KRb3Cd4Cl12 (Im-3m)

This crystal was built from CsCdCl3 (Pm-3m; itself a randomly generated crystal) by replacing Cs by Rb, then replacing 25% of the Rb by K in an ordered pattern.

How was it computed?
We optimised the atoms and lattice with plane-wave PBE in GPAW, keeping the symmetry. We then ran the hybrid HSE06@PBE (GPAW) on the result. For comparison we relaxed it with the machine-learned potential MACE-MPA-0.

Computing times, on virtual CPUs of a shared server
Method | k-points | One run
PBE (GPAW) | 3×3×3 | 6.7 min on 2 CPUs
HSE06@PBE (GPAW) | 2×2×2 | 5.6 min on 6 CPUs
MACE-MPA-0 | n/a | 1 s on 1 CPU
One run is the wall time to compute the 20-atom cell from scratch, at fixed geometry with those k-points, plus any analysis of its bands, orbitals and charges, which differs between methods.

A machine-learned potential finds that this structure, once disturbed, distorts and gains at least 16 meV per atom.

Where are the atoms?
The crystal is cubic (Im-3m). Its primitive cell in POSCAR format:
KRb3Cd4Cl12
1.0
5.2619 5.2619 5.2619
-5.2619 5.2619 -5.2619
-5.2619 -5.2619 5.2619
Cl Cd K Rb
12 4 1 3
Direct
0.2489 0 0.7511
0.2489 0.4978 0.2489
0.7511 0 0.2489
0.7511 0.5022 0.7511
0.2489 0.7511 0
0.2489 0.2489 0.4978
0.7511 0.7511 0.5022
0.7511 0.2489 0
0.4978 0.2489 0.2489
0.5022 0.7511 0.7511
0 0.2489 0.7511
0 0.7511 0.2489
0.5 0 0
0.5 0.5 0.5
0 0 0.5
0 0.5 0
0 0 0
0 0.5 0.5
0.5 0 0.5
0.5 0.5 0

What is known of its stability?
At 0 K, MACE-MPA-0 finds it unstable, with imaginary vibration at the zone centre (down to 58i cm⁻¹).

What does the calculation predict?
Property | Method and value
Band gap (eV) | PBE gives 1.76, HSE06@PBE gives 2.99
Formation energy (eV/atom) | PBE gives −1.483, MACE-MPA-0 gives −1.549
Volume per atom (Å³) | PBE gives 29.14, MACE-MPA-0 gives 29.56
Harmonic-mean electron mass (m_e) | PBE gives 0.247

In PBE the gap is nearly direct in this ordered cell; the valence edge is mainly Cl p and Cd d; the conduction edge is mainly Cd s.